Relaxed surfaces of Bi4S3 (R-3m)

Miller indices refer to the conventional cell with roughly a = 4.2 Å, c = 39.7 Å. A slab's termination, or an adsorbate's site, needn't be the most stable one. Unless it was free, the lattice is the bulk crystal's, which may come from another functional.

A (0001) slab with C added as an adsorbate (Bi12CS9), relaxed in RPBE with the first 12 atoms held:
22
Lattice="0 7.2107 0 -6.2447 3.6054 0 0 0 25.2014" pbc="T T F"
Bi 0 0 3.972
Bi -2.082 3.605 3.972
Bi -4.163 7.211 3.972
Bi -4.163 2.404 5.809
Bi 0 2.404 5.809
Bi -2.082 6.009 5.809
S -2.082 1.202 10.366
S -4.163 4.807 10.366
S 0 4.807 10.366
Bi 0 0 11.772
Bi -2.082 3.605 11.772
Bi -4.163 7.211 11.772
S -0.068 2.312 13.582
S -2.037 6.114 13.582
S -4.083 2.357 13.702
Bi -2.298 1.327 15.373
Bi -4.297 4.863 15.596
Bi -0.115 4.895 15.596
C -5.931 3.424 16.83
S -2.197 3.673 16.914
S -4.28 7.276 16.914
S -0.269 0.156 18.3

A (0001) slab with C added as an adsorbate (Bi12CS9), relaxed in RPBE with the first 15 atoms held:
22
Lattice="0 7.2107 0 -6.2447 3.6054 0 0 0 25.2014" pbc="T T F"
S 0 0 5.874
S -2.082 3.605 5.874
S -4.163 7.211 5.874
Bi -2.082 1.202 7.262
Bi -4.163 4.807 7.262
Bi 0 4.807 7.262
S -4.163 2.404 9.158
S 0 2.404 9.158
S -2.082 6.009 9.158
Bi 0 0 10.929
Bi -2.082 3.605 10.929
Bi -4.163 7.211 10.929
S -2.082 1.202 12.335
S -4.163 4.807 12.335
S 0 4.807 12.335
Bi -2.987 5.486 15.628
Bi -1.853 1.443 16.66
Bi -5.922 8.49 16.66
C -3.904 4.957 17.65
Bi -3.865 2.797 18.535
Bi -5.755 6.071 18.535
Bi -1.994 6.059 18.563

A (0001) slab with N added as an adsorbate (Bi12NS9), relaxed in RPBE with the first 15 atoms held:
22
Lattice="0 7.2107 0 -6.2447 3.6054 0 0 0 25.2014" pbc="T T F"
S 0 0 5.874
S -2.082 3.605 5.874
S -4.163 7.211 5.874
Bi -2.082 1.202 7.262
Bi -4.163 4.807 7.262
Bi 0 4.807 7.262
S -4.163 2.404 9.158
S 0 2.404 9.158
S -2.082 6.009 9.158
Bi 0 0 10.929
Bi -2.082 3.605 10.929
Bi -4.163 7.211 10.929
S -2.082 1.202 12.335
S -4.163 4.807 12.335
S 0 4.807 12.335
Bi -1.049 4.7 15.986
Bi -5.961 5.35 16.459
Bi -3.361 8.195 17.258
N -1.701 4.527 18.185
Bi -6.028 9.619 18.325
Bi -3.77 5.498 18.69
Bi -1.273 2.389 19

A (0001) slab with N added as an adsorbate (Bi12NS9), relaxed in RPBE with the first 12 atoms held:
22
Lattice="0 7.2107 0 -6.2447 3.6054 0 0 0 25.2014" pbc="T T F"
Bi 0 0 3.972
Bi -2.082 3.605 3.972
Bi -4.163 7.211 3.972
Bi -4.163 2.404 5.809
Bi 0 2.404 5.809
Bi -2.082 6.009 5.809
S -2.082 1.202 10.366
S -4.163 4.807 10.366
S 0 4.807 10.366
Bi 0 0 11.772
Bi -2.082 3.605 11.772
Bi -4.163 7.211 11.772
S -4.163 9.555 13.547
S -6.182 6.026 13.633
S -2.144 6.026 13.633
Bi -2.027 1.341 15.456
Bi -0.055 4.947 15.456
Bi -4.163 4.736 15.648
S -1.978 3.581 16.915
S -0.104 7.186 16.915
S -4.163 7.76 17.219
N -4.163 6.171 17.316
